Relaxed structures from a DFT study of As on N's site next to As on N's site in GaN (P63mc)

They can include metastable forms, forms that only their symmetry keeps from distorting, and reference structures, such as a clean host or a free molecule. Many lattices were held, and may come from another functional. Learned potentials proposed many of the starting structures, and made any amorphous part.

A supercell with the defect (2 As, 78 Ga and 76 N atoms), relaxed in r2SCAN:
156
Lattice="11.1438 -2.7574 5.1846 -1.592 -8.2721 10.3692 6.3679 -5.5148 -10.3692" pbc="T T T"
N 7.946 -6.44 -8.431
Ga 6.348 -7.355 -7.799
N 9.559 -7.361 -5.876
N 6.358 -7.346 -5.854
N 4.751 -4.605 -5.85
N 12.751 -7.352 -5.824
Ga 7.964 -6.462 -5.265
Ga 11.141 -6.458 -5.252
Ga 6.38 -9.166 -5.186
Ga 9.562 -9.172 -5.179
Ga 4.781 -6.43 -5.19
N 15.907 -9.194 -3.251
N 7.967 -6.48 -3.33
N 11.131 -6.478 -3.32
N 6.311 -3.646 -3.335
N 6.372 -9.186 -3.235
N 9.555 -9.197 -3.232
N 12.737 -9.193 -3.23
N 4.786 -6.428 -3.233
N 3.168 -3.671 -3.233
Ga 7.964 -4.581 -2.942
Ga 4.782 -10.1 -2.595
Ga 7.961 -10.104 -2.594
Ga 11.149 -10.112 -2.596
Ga 14.327 -10.116 -2.596
Ga 9.547 -7.354 -2.603
Ga 12.714 -7.352 -2.591
Ga 15.892 -7.36 -2.61
Ga 6.382 -7.345 -2.599
Ga 4.771 -4.586 -2.604
N 4.644 -4.594 -0.65
As 7.91 -4.594 -0.677
As 11.209 -4.595 -0.668
N 6.343 -12.868 -0.615
N 4.75 -10.136 -0.647
N 7.928 -10.146 -0.644
N 11.168 -10.145 -0.646
N 14.357 -10.135 -0.646
N 9.545 -7.522 -0.647
N 3.185 -7.354 -0.639
N 6.328 -7.424 -0.644
N 12.765 -7.432 -0.635
N 3.169 -1.838 -0.615
Ga 7.932 -11.96 0.005
Ga 11.145 -11.96 -0.005
Ga 14.344 -11.958 -0.007
Ga 4.758 -11.95 0.023
Ga 9.551 -9.313 -0.005
Ga 6.331 -9.24 -0.009
Ga 12.773 -9.25 -0.002
Ga 4.777 -6.428 0.002
Ga 14.316 -6.428 -0.002
Ga 3.099 -3.679 0.012
Ga 1.566 -0.924 -0.01
Ga 7.968 -6.711 0.111
Ga 11.124 -6.714 0.11
Ga 6.085 -3.548 0.096
N 9.545 -14.699 1.948
N 11.149 -11.949 1.944
N 14.337 -11.947 1.945
N 3.189 -9.183 1.943
N 6.36 -9.193 1.936
N 9.559 -9.211 1.942
N 12.751 -9.204 1.95
N 4.757 -11.945 1.964
N 7.95 -11.95 1.955
N 7.959 -6.491 2.036
N 11.131 -6.491 2.034
N 1.599 -6.428 1.956
N 4.779 -6.428 1.958
N 3.166 -3.682 1.954
N 6.306 -3.653 2.022
N 9.547 -3.622 2.131
Ga 6.348 -12.876 2.564
Ga 9.556 -12.864 2.567
Ga 12.745 -12.861 2.575
Ga 4.774 -10.102 2.579
Ga 7.954 -10.097 2.562
Ga 11.154 -10.11 2.579
Ga 14.343 -10.113 2.595
Ga 3.185 -7.35 2.592
Ga 6.341 -7.372 2.627
Ga 12.75 -7.375 2.619
Ga 1.579 -4.592 2.598
Ga 4.74 -4.602 2.63
Ga 7.927 -4.605 2.591
Ga 11.166 -4.605 2.588
Ga 3.175 -1.842 2.557
Ga 6.365 -1.816 2.611
Ga 9.546 -7.397 2.666
N 6.352 -12.873 4.51
N 9.573 -12.869 4.512
N 12.753 -12.871 4.517
N 1.732 -10.102 4.545
N 4.83 -10.094 4.517
N 7.977 -10.069 4.495
N 11.15 -10.092 4.521
N 3.206 -7.337 4.548
N 1.609 -4.553 4.545
N 7.941 -4.609 4.549
N 11.134 -4.609 4.547
N 14.309 -15.609 4.603
N 6.358 -7.358 4.57
N 9.534 -7.368 4.595
N 12.69 -7.366 4.558
N 4.772 -4.595 4.571
Ga 7.96 -11.913 5.031
Ga 4.737 -11.931 5.103
Ga 11.181 -11.927 5.112
Ga 12.718 -14.687 5.208
Ga 14.327 -11.945 5.179
Ga 3.277 -9.174 5.193
Ga 6.396 -9.193 5.194
Ga 9.562 -9.204 5.202
Ga 12.739 -9.196 5.192
Ga 1.645 -6.37 5.191
Ga 4.785 -6.427 5.204
Ga 7.946 -6.438 5.198
Ga 11.119 -6.44 5.193
Ga 6.369 -3.675 5.19
Ga 9.536 -3.686 5.165
N 7.961 -11.883 6.942
N 11.2 -11.918 7.041
N 3.198 -9.181 7.144
N 6.375 -9.199 7.146
N 1.599 -6.423 7.142
N 4.779 -6.437 7.148
N 7.957 -6.442 7.148
N 11.136 -6.437 7.139
N 12.711 -14.691 7.154
N 9.563 -9.202 7.151
Ga 9.547 -12.851 7.437
Ga 12.741 -12.851 7.78
Ga 1.623 -10.118 7.809
Ga 4.78 -10.117 7.777
Ga 7.967 -10.121 7.779
Ga 11.159 -10.116 7.779
Ga 6.368 -7.358 7.782
Ga 9.552 -7.357 7.779
Ga 0.007 -7.326 7.812
Ga 3.185 -7.345 7.781
N 4.716 -10.034 9.732
N 11.217 -10.03 9.736
N 7.97 -9.935 9.73
N 3.161 -7.324 9.731
N 6.364 -7.329 9.729
N 9.581 -7.323 9.728
Ga 3.139 -9.141 10.371
Ga 6.332 -9.146 10.372
Ga 9.605 -9.139 10.379
Ga 11.435 -11.812 10.476
Ga 7.965 -11.629 10.61
N 6.365 -9.187 12.324
N 9.558 -9.186 12.336
N 11.198 -11.92 12.401
Ga 7.958 -10.046 13.047
